Relaxed surfaces of ZrPbO4 (P2/c)

Miller indices refer to the conventional cell with roughly a = 4.9 Å, b = 5.9 Å, c = 5.4 Å, beta = 90.5°. A slab's termination, or an adsorbate's site, needn't be the most stable one. Unless it was free, the lattice is the bulk crystal's, which may come from another functional.

A (11-1) slab with H2O added as an adsorbate (2 H, 25 O, 6 Pb and 6 Zr atoms), relaxed in r2SCAN with the first 12 atoms held:
39
Lattice="7.3388 0 0 -3.4154 6.9242 0 0 0 23.6348" pbc="T T F"
O -0.427 5.002 6.321
O 2.417 4.867 6.548
O 4.73 2.744 6.623
O 0.625 2.311 7.137
Pb 2.753 2.926 7.205
O 2.83 0.681 7.314
Zr 0.974 6.034 7.275
Zr -1.054 3.576 7.51
Pb 0.808 0.209 7.79
O 6.03 0.328 8.1
O -2.435 5.103 8.371
O 0.463 4.873 8.781
O 2.941 3.101 9.344
O 5.841 2.963 9.552
O 0.874 0.857 9.836
Pb 6.067 0.985 10.254
Zr 4.405 4.381 10.271
O 3.976 0.429 10.412
O 2.853 5.717 10.712
Zr 2.424 1.756 10.865
Pb 0.749 5.166 10.881
O -1.393 5.278 11.327
O 0.992 3.186 11.574
O 3.9 3.035 11.783
O 6.349 1.266 12.366
O 1.916 1.031 12.722
O 0.832 5.793 13.046
Pb -1.301 5.929 13.417
Zr 0.546 2.561 13.577
Zr 5.885 0.057 13.837
O 3.968 5.436 13.8
Pb 4.09 3.204 13.91
O -1.145 3.787 13.982
O 2.119 3.289 14.532
O 4.421 1.244 14.641
O -0.028 1.102 14.81
H 3.099 0.609 15.261
H 1.484 0.48 15.466
O -1.082 6.887 15.455

A (11-1) slab with H2O added as an adsorbate (2 H, 25 O, 6 Pb and 6 Zr atoms), relaxed in r2SCAN with the first 12 atoms held:
39
Lattice="7.3388 0 0 -3.4154 6.9242 0 0 0 23.6348" pbc="T T F"
O -0.427 5.002 6.321
O 2.417 4.867 6.548
O 4.73 2.744 6.623
O 0.625 2.311 7.137
Pb 2.753 2.926 7.205
O 2.83 0.681 7.314
Zr 0.974 6.034 7.275
Zr -1.054 3.576 7.51
Pb 0.808 0.209 7.79
O 6.03 0.328 8.1
O -2.435 5.103 8.371
O 0.463 4.873 8.781
O 2.936 3.091 9.347
O 5.839 2.953 9.553
O 0.888 0.852 9.847
Zr 4.412 4.375 10.25
Pb 6.084 0.988 10.312
O 3.981 0.437 10.408
O 2.864 5.703 10.685
Zr 2.435 1.762 10.855
Pb 0.775 5.162 10.864
O -1.384 5.285 11.277
O 0.988 3.174 11.572
O 3.896 3.052 11.789
O 6.358 1.221 12.421
O 1.947 1.053 12.775
O 0.803 5.858 12.994
Pb -1.305 5.933 13.311
Zr 0.497 2.51 13.568
O 4.023 5.466 13.803
Pb 4.074 3.24 13.903
O -1.114 3.829 13.973
Zr 5.811 0.08 14.052
O 2.062 3.409 14.525
O 4.365 1.333 14.641
O -0.085 1.162 14.864
H 1.908 4.615 15.348
O 1.927 5.58 15.745
H 1.22 5.708 16.38

A (11-1) slab with H2O added as an adsorbate (2 H, 25 O, 6 Pb and 6 Zr atoms), relaxed in r2SCAN with the first 12 atoms held:
39
Lattice="7.3388 0 0 -3.4154 6.9242 0 0 0 23.6348" pbc="T T F"
O -0.427 5.002 6.321
O 2.417 4.867 6.548
O 4.73 2.744 6.623
O 0.625 2.311 7.137
Pb 2.753 2.926 7.205
O 2.83 0.681 7.314
Zr 0.974 6.034 7.275
Zr -1.054 3.576 7.51
Pb 0.808 0.209 7.79
O 6.03 0.328 8.1
O -2.435 5.103 8.371
O 0.463 4.873 8.781
O 2.942 3.111 9.346
O 5.834 2.969 9.55
O 0.866 0.853 9.833
Pb 6.052 0.987 10.246
Zr 4.408 4.392 10.283
O 3.964 0.418 10.41
O 2.849 5.718 10.714
Zr 2.411 1.754 10.857
Pb 0.734 5.159 10.883
O -1.398 5.272 11.379
O 1.001 3.192 11.592
O 3.914 3.01 11.77
O 6.349 1.251 12.354
O 1.904 1.034 12.709
O 0.866 5.805 13.04
Pb -1.257 5.938 13.485
Zr 0.553 2.508 13.589
O 3.964 5.415 13.726
Zr 2.534 6.893 13.777
Pb 4.093 3.229 13.873
O -1.167 3.735 13.964
O 2.147 3.254 14.528
O 4.468 1.243 14.706
O -0.072 1.07 14.799
H 3.613 0.836 15.053
O -0.978 6.713 15.422
H 1.604 0.274 15.576

A (11-1) slab with NH3 added as an adsorbate (3 H, 1 N, 24 O, 6 Pb and 6 Zr atoms), relaxed in r2SCAN with the first 12 atoms held:
40
Lattice="7.3388 0 0 -3.4154 6.9242 0 0 0 23.6348" pbc="T T F"
O -0.427 5.002 6.321
O 2.417 4.867 6.548
O 4.73 2.744 6.623
O 0.625 2.311 7.137
Pb 2.753 2.926 7.205
O 2.83 0.681 7.314
Zr 0.974 6.034 7.275
Zr -1.054 3.576 7.51
Pb 0.808 0.209 7.79
O 6.03 0.328 8.1
O -2.435 5.103 8.371
O 0.463 4.873 8.781
O 2.932 3.094 9.352
O 5.831 2.964 9.549
O 0.887 0.872 9.838
Pb 6.077 0.989 10.253
Zr 4.398 4.366 10.273
O 3.978 0.444 10.425
O 2.86 5.721 10.721
Zr 2.432 1.779 10.887
Pb 0.762 5.163 10.866
O -1.394 5.3 11.272
O 0.982 3.185 11.576
O 3.878 3.076 11.825
O 6.36 1.286 12.347
O 1.904 1.043 12.777
O 0.792 5.807 13.009
Pb -1.33 5.932 13.315
Zr 0.516 2.579 13.603
Zr 5.842 0.101 13.824
O 3.993 5.499 13.874
Pb 4.057 3.216 14.021
O -1.138 3.852 13.973
O 2.05 3.401 14.535
O 4.347 1.199 14.562
O -0.177 1.205 14.846
N 4.497 3.461 16.404
H 5.305 2.867 16.546
H 4.676 4.397 16.742
H 3.691 3.066 16.871

A (11-1) slab with NH3 added as an adsorbate (3 H, 1 N, 24 O, 6 Pb and 6 Zr atoms), relaxed in r2SCAN with the first 12 atoms held:
40
Lattice="7.3388 0 0 -3.4154 6.9242 0 0 0 23.6348" pbc="T T F"
O -0.427 5.002 6.321
O 2.417 4.867 6.548
O 4.73 2.744 6.623
O 0.625 2.311 7.137
Pb 2.753 2.926 7.205
O 2.83 0.681 7.314
Zr 0.974 6.034 7.275
Zr -1.054 3.576 7.51
Pb 0.808 0.209 7.79
O 6.03 0.328 8.1
O -2.435 5.103 8.371
O 0.463 4.873 8.781
O 2.949 3.108 9.345
O 5.849 2.975 9.553
O 0.869 0.846 9.832
Pb 6.053 0.986 10.234
Zr 4.409 4.394 10.279
O 3.967 0.416 10.389
O 2.852 5.713 10.713
Zr 2.417 1.745 10.856
Pb 0.738 5.156 10.883
O -1.398 5.274 11.394
O 1.001 3.182 11.581
O 3.924 2.999 11.76
O 6.362 1.254 12.331
O 1.946 1.039 12.719
O 0.883 5.786 13.015
Pb -1.256 5.935 13.489
Zr 0.564 2.506 13.581
O 3.957 5.38 13.704
Zr 2.554 6.87 13.739
Pb 4.101 3.189 13.865
O -1.158 3.708 13.999
O 2.158 3.236 14.549
O 4.505 1.213 14.711
O -0.054 1.046 14.765
H 3.667 0.776 15.099
N -0.94 6.664 15.501
H 1.583 0.184 15.734
H -0.817 5.851 16.101

A (11-1) slab with NH3 added as an adsorbate (3 H, 1 N, 24 O, 6 Pb and 6 Zr atoms), relaxed in r2SCAN with the first 12 atoms held:
40
Lattice="7.3388 0 0 -3.4154 6.9242 0 0 0 23.6348" pbc="T T F"
O -0.427 5.002 6.321
O 2.417 4.867 6.548
O 4.73 2.744 6.623
O 0.625 2.311 7.137
Pb 2.753 2.926 7.205
O 2.83 0.681 7.314
Zr 0.974 6.034 7.275
Zr -1.054 3.576 7.51
Pb 0.808 0.209 7.79
O 6.03 0.328 8.1
O -2.435 5.103 8.371
O 0.463 4.873 8.781
O 2.935 3.102 9.348
O 5.828 2.967 9.546
O 0.872 0.861 9.835
Pb 6.058 0.989 10.246
Zr 4.397 4.384 10.277
O 3.965 0.425 10.422
O 2.849 5.725 10.712
Zr 2.413 1.759 10.868
Pb 0.738 5.164 10.882
O -1.405 5.272 11.347
O 1.004 3.195 11.595
O 3.898 3.031 11.783
O 6.356 1.286 12.345
O 1.909 1.031 12.737
O 0.831 5.796 13.041
Pb -1.305 5.933 13.438
Zr 0.539 2.553 13.597
Zr 5.869 0.064 13.793
O 3.942 5.421 13.809
Pb 4.075 3.204 13.905
O -1.146 3.794 14.014
O 4.46 1.267 14.634
O 2.104 3.273 14.571
O -0.063 1.102 14.812
H 3.098 0.52 15.464
H 1.404 0.367 15.64
N -1.116 6.787 15.556
H -0.984 6.105 16.291

A (11-1) slab (24 O, 6 Pb and 6 Zr atoms), relaxed in r2SCAN with the first 12 atoms held:
36
Lattice="7.3388 0 0 -3.4154 6.9242 0 0 0 23.6348" pbc="T T F"
O -0.427 5.002 6.321
O 2.417 4.867 6.548
O 4.73 2.744 6.623
O 0.625 2.311 7.137
Pb 2.753 2.926 7.205
O 2.83 0.681 7.314
Zr 0.974 6.034 7.275
Zr -1.054 3.576 7.51
Pb 0.808 0.209 7.79
O 6.03 0.328 8.1
O -2.435 5.103 8.371
O 0.463 4.873 8.781
O 2.929 3.096 9.348
O 5.823 2.959 9.544
O 0.88 0.866 9.84
Pb 6.067 0.99 10.267
Zr 4.4 4.374 10.271
O 3.967 0.43 10.436
O 2.854 5.72 10.708
Zr 2.42 1.776 10.871
Pb 0.754 5.161 10.875
O -1.398 5.284 11.302
O 0.997 3.191 11.599
O 3.891 3.054 11.794
O 6.356 1.279 12.362
O 1.918 1.047 12.772
O 0.791 5.821 13.043
Pb -1.327 5.941 13.351
Zr 0.535 2.574 13.632
O 3.988 5.471 13.83
Zr 5.843 0.118 13.866
Pb 4.065 3.226 13.937
O -1.145 3.84 14.005
O 2.088 3.406 14.519
O 4.401 1.285 14.593
O -0.094 1.149 14.821
